Relaxed structures: P63/mmc AuSn(10-10) on Fm-3m NaBr(100)

3 cells of AuSn(10-10) on 4 of NaBr(100), with [1-210] along [011]; the film is strained by −0.6% and −3.9% in the plane and +3.3% along its normal. The learned potential PET-MAD placed the film on the substrate, for up to three pairs of terminations. DFT then relaxed up to 6 Å on each side of the interface, with the rest of the substrate held and the rest of the film rigid, and the same atoms of each slab alone.

The interface (24 Au, 28 Br, 28 Na and 24 Sn atoms), relaxed in r2SCAN+rVV10:
104
Lattice="4.165 0 0 0 16.6598 0 0 0 48" pbc="T T F"
Br 2.084 2.077 6.765
Br 2.084 6.242 6.765
Br 2.084 10.407 6.765
Br 2.084 14.572 6.765
Na 0.003 4.162 6.894
Na 0.003 8.327 6.894
Na 0.003 12.492 6.894
Na 0.003 16.657 6.894
Na 2.091 2.085 9.756
Br 0 4.162 9.793
Na 2.091 6.25 9.756
Br 0 8.327 9.793
Na 2.091 10.415 9.756
Br 0 12.492 9.793
Na 2.091 14.58 9.756
Br 0 16.657 9.793
Na 0 0 12.726
Br 2.083 2.083 12.726
Na 0 4.165 12.726
Br 2.083 6.247 12.726
Na 0 8.33 12.726
Br 2.083 10.412 12.726
Na 0 12.495 12.726
Br 2.083 14.577 12.726
Br 0 0 15.671
Na 2.083 2.083 15.671
Br 0 4.165 15.671
Na 2.083 6.247 15.671
Br 0 8.33 15.671
Na 2.083 10.412 15.671
Br 0 12.495 15.671
Na 2.083 14.577 15.671
Na 0 0 18.616
Br 2.083 2.083 18.616
Na 0 4.165 18.616
Br 2.083 6.247 18.616
Na 0 8.33 18.616
Br 2.083 10.412 18.616
Na 0 12.495 18.616
Br 2.083 14.577 18.616
Na 2.078 6.25 21.485
Na 2.079 10.406 21.482
Na 2.079 14.564 21.545
Br 4.161 16.656 21.537
Na 2.079 2.088 21.551
Br 4.161 4.167 21.557
Br 4.161 8.329 21.565
Br 4.161 12.486 21.562
Na 4.157 0.001 24.426
Br 2.077 6.271 24.377
Br 2.077 10.384 24.377
Br 2.075 2.092 24.488
Na 4.157 4.098 24.518
Na 4.158 12.556 24.539
Br 2.076 14.557 24.477
Na 4.159 8.32 24.594
Sn 2.061 5.474 27.442
Sn 2.062 11.042 27.445
Sn 2.062 16.593 27.406
Au 4.144 1.33 28.632
Au 4.143 4.065 28.61
Au 4.144 6.893 28.595
Au 4.144 9.623 28.596
Au 4.144 12.46 28.594
Au 4.144 15.196 28.627
Sn 2.061 2.694 29.886
Sn 2.061 8.257 29.88
Sn 2.061 13.831 29.881
Sn 4.144 5.489 31.096
Sn 4.144 11.038 31.087
Sn 4.143 16.589 31.124
Au 2.061 1.328 32.413
Au 2.061 4.089 32.405
Au 2.061 6.879 32.407
Au 2.062 9.645 32.403
Au 2.061 12.433 32.403
Au 2.06 15.193 32.413
Sn 4.143 2.708 33.752
Sn 4.143 8.261 33.752
Sn 4.143 13.815 33.752
Sn 2.061 5.484 34.895
Sn 2.061 11.037 34.895
Sn 2.061 16.591 34.895
Au 4.143 1.319 36.261
Au 4.143 4.096 36.261
Au 4.143 6.873 36.261
Au 4.143 9.649 36.261
Au 4.143 12.426 36.261
Au 4.143 15.202 36.261
Sn 2.062 2.709 37.563
Sn 2.062 8.262 37.563
Sn 2.062 13.815 37.563
Sn 4.151 5.484 38.788
Sn 4.151 11.037 38.788
Sn 4.151 16.591 38.788
Au 2.067 1.307 40.044
Au 2.067 4.107 40.05
Au 2.067 6.86 40.044
Au 2.067 9.66 40.05
Au 2.067 12.413 40.044
Au 2.067 15.213 40.05
Sn 4.151 2.706 41.322
Sn 4.151 8.259 41.322
Sn 4.151 13.812 41.322

The strained slab of P63/mmc AuSn(10-10) alone (24 Au and 24 Sn atoms), relaxed in r2SCAN+rVV10:
48
Lattice="4.165 0 0 0 16.6598 0 0 0 28" pbc="T T F"
Sn 2.054 5.484 7.016
Sn 2.054 11.037 7.016
Sn 2.054 16.59 7.016
Au 4.137 1.325 8.286
Au 4.136 4.089 8.289
Au 4.136 6.879 8.286
Au 4.136 9.642 8.288
Au 4.137 12.432 8.286
Au 4.136 15.196 8.288
Sn 2.054 2.706 9.52
Sn 2.054 8.26 9.52
Sn 2.054 13.813 9.519
Sn 4.135 5.485 10.789
Sn 4.135 11.038 10.789
Sn 4.135 16.591 10.789
Au 2.052 1.33 12.074
Au 2.052 4.086 12.073
Au 2.052 6.883 12.074
Au 2.052 9.639 12.074
Au 2.052 12.437 12.073
Au 2.052 15.193 12.074
Sn 4.134 2.709 13.421
Sn 4.134 8.262 13.421
Sn 4.134 13.815 13.421
Sn 2.052 5.485 14.564
Sn 2.052 11.038 14.564
Sn 2.052 16.591 14.564
Au 4.134 1.32 15.93
Au 4.134 4.096 15.93
Au 4.134 6.873 15.93
Au 4.134 9.65 15.93
Au 4.134 12.427 15.93
Au 4.134 15.203 15.93
Sn 2.053 2.709 17.232
Sn 2.053 8.263 17.232
Sn 2.053 13.816 17.232
Sn 4.141 5.485 18.457
Sn 4.141 11.038 18.457
Sn 4.141 16.591 18.457
Au 2.058 1.308 19.713
Au 2.058 4.107 19.719
Au 2.058 6.861 19.713
Au 2.058 9.661 19.719
Au 2.058 12.414 19.713
Au 2.058 15.214 19.719
Sn 4.142 2.706 20.991
Sn 4.142 8.26 20.991
Sn 4.142 13.813 20.991
